Relaxed structures from a DFT study of Ir(cod) adsorbed on Al/Ir-terminated IrAl(110)

They can include metastable forms and reference structures, such as a clean host or a free molecule. Learned potentials proposed many of the starting structures, and made any amorphous part.

A slab (Al32C8H12Ir33), relaxed in rev-vdW-DF2 with the first 32 atoms held:
85
Lattice="10.4141 0 0 -3.4714 9.8185 0 0 0 25" pbc="T T F"
Ir 0.868 1.227 6
Al 3.471 1.227 6
Ir 6.075 1.227 6
Al 8.678 1.227 6
Al 0 3.682 6
Ir 2.603 3.682 6
Al 5.207 3.682 6
Ir 7.81 3.682 6
Ir -0.868 6.136 6
Al 1.736 6.136 6
Ir 4.339 6.136 6
Al 6.943 6.136 6
Al -1.736 8.591 6
Ir 0.868 8.591 6
Al 3.471 8.591 6
Ir 6.075 8.591 6
Al 0 0 8.126
Ir 2.603 0 8.126
Al 5.207 0 8.126
Ir 7.81 0 8.126
Ir -0.868 2.455 8.126
Al 1.736 2.455 8.126
Ir 4.339 2.455 8.126
Al 6.943 2.455 8.126
Al -1.736 4.909 8.126
Ir 0.868 4.909 8.126
Al 3.471 4.909 8.126
Ir 6.075 4.909 8.126
Ir -2.603 7.364 8.126
Al 0 7.364 8.126
Ir 2.603 7.364 8.126
Al 5.207 7.364 8.126
Ir 0.871 1.231 10.197
Ir 6.095 1.213 10.201
Ir 2.604 3.682 10.195
Ir 7.811 3.681 10.196
Ir -0.887 6.15 10.201
Ir 4.336 6.132 10.197
Ir 0.868 8.591 10.195
Ir 6.075 8.591 10.203
Al 3.484 1.233 10.258
Al 8.678 1.222 10.306
Al 0.001 3.695 10.261
Al 5.206 3.668 10.261
Al 1.723 6.13 10.258
Al 6.944 6.141 10.306
Al -1.741 8.587 10.309
Al 3.477 8.595 10.309
Ir 2.662 0.041 12.274
Ir 4.351 2.444 12.276
Ir -0.851 2.519 12.276
Ir 6.059 4.841 12.275
Ir 0.857 4.919 12.276
Ir 2.545 7.321 12.273
Ir 7.769 7.386 12.341
Ir 4.383 9.796 12.342
Al 0.103 0.142 12.48
Al 6.958 2.413 12.497
Al 1.764 2.496 12.534
Al -1.75 4.949 12.496
Al 3.443 4.866 12.534
Al 5.103 7.217 12.483
Al -0.045 7.366 12.489
Al 1.781 9.815 12.487
Ir 6.074 8.588 14.24
H 3.511 9.042 15.128
H -1.793 8.11 15.158
H 7.09 6.284 15.309
H 8.515 1.041 15.355
C -2.723 8.291 15.707
C 4.431 8.843 15.687
C 8.795 0.104 15.845
C 6.799 7.207 15.82
H 3.824 6.838 15.976
H 1.349 0.469 16.066
C 4.381 7.603 16.542
C -2.687 9.506 16.6
C 5.768 7.042 16.922
C 9.804 0.236 16.972
H 5.664 5.97 17.145
H 9.903 1.301 17.229
H 3.787 7.801 17.456
H -2.109 9.283 17.518
H 6.135 7.515 17.846
H 5.949 9.554 17.875

A slab (Al32C8H12Ir33), relaxed in rev-vdW-DF2 with the first 32 atoms held:
85
Lattice="10.4141 0 0 -3.4714 9.8185 0 0 0 25" pbc="T T F"
Ir 0.868 1.227 6
Al 3.471 1.227 6
Ir 6.075 1.227 6
Al 8.678 1.227 6
Al 0 3.682 6
Ir 2.603 3.682 6
Al 5.207 3.682 6
Ir 7.81 3.682 6
Ir -0.868 6.136 6
Al 1.736 6.136 6
Ir 4.339 6.136 6
Al 6.943 6.136 6
Al -1.736 8.591 6
Ir 0.868 8.591 6
Al 3.471 8.591 6
Ir 6.075 8.591 6
Al 0 0 8.126
Ir 2.603 0 8.126
Al 5.207 0 8.126
Ir 7.81 0 8.126
Ir -0.868 2.455 8.126
Al 1.736 2.455 8.126
Ir 4.339 2.455 8.126
Al 6.943 2.455 8.126
Al -1.736 4.909 8.126
Ir 0.868 4.909 8.126
Al 3.471 4.909 8.126
Ir 6.075 4.909 8.126
Ir -2.603 7.364 8.126
Al 0 7.364 8.126
Ir 2.603 7.364 8.126
Al 5.207 7.364 8.126
Ir 0.851 1.241 10.218
Ir 6.071 1.223 10.197
Al 8.667 1.212 10.233
Ir 2.587 3.69 10.218
Ir 7.82 3.67 10.203
Ir -0.851 6.132 10.205
Al 1.747 6.15 10.233
Ir 4.344 6.138 10.199
Ir 0.871 8.596 10.197
Ir 6.074 8.586 10.199
Al 3.463 1.232 10.282
Al -0.003 3.684 10.306
Al 5.208 3.683 10.273
Al 6.953 6.13 10.278
Al -1.736 8.59 10.274
Al 3.471 8.591 10.28
Ir 7.83 0.034 12.265
Ir 9.507 2.45 12.328
Ir 4.352 2.459 12.28
Ir 0.857 4.945 12.328
Ir 6.075 4.912 12.282
Ir 2.575 7.333 12.265
Ir 7.808 7.363 12.284
Ir -0.867 9.806 12.282
Al 6.931 2.474 12.533
Al 3.482 4.899 12.504
Al -0.023 7.369 12.533
Al 5.193 7.373 12.501
Al -3.456 9.814 12.504
Al 1.743 9.812 12.497
Al 8.653 4.924 12.588
Al 1.802 2.41 12.657
Ir 0.272 3.481 14.406
H -0.147 0.875 15.168
H 2.747 4.298 15.213
H 0.995 5.893 15.443
C 0.191 1.75 15.738
H 8.589 2.466 15.749
H 2.162 0.974 15.779
C 1.882 3.976 15.806
C 0.835 4.926 15.934
C -0.814 2.676 16.119
C 1.505 1.551 16.452
H -1.019 5.597 16.716
H 3.282 2.726 16.843
C 2.193 2.881 16.814
C -0.19 4.947 17.043
H 1.36 0.925 17.354
C -0.744 3.546 17.364
H 1.902 3.211 17.823
H 8.66 3.643 17.79
H 0.232 5.421 17.95
H -0.133 3.051 18.133
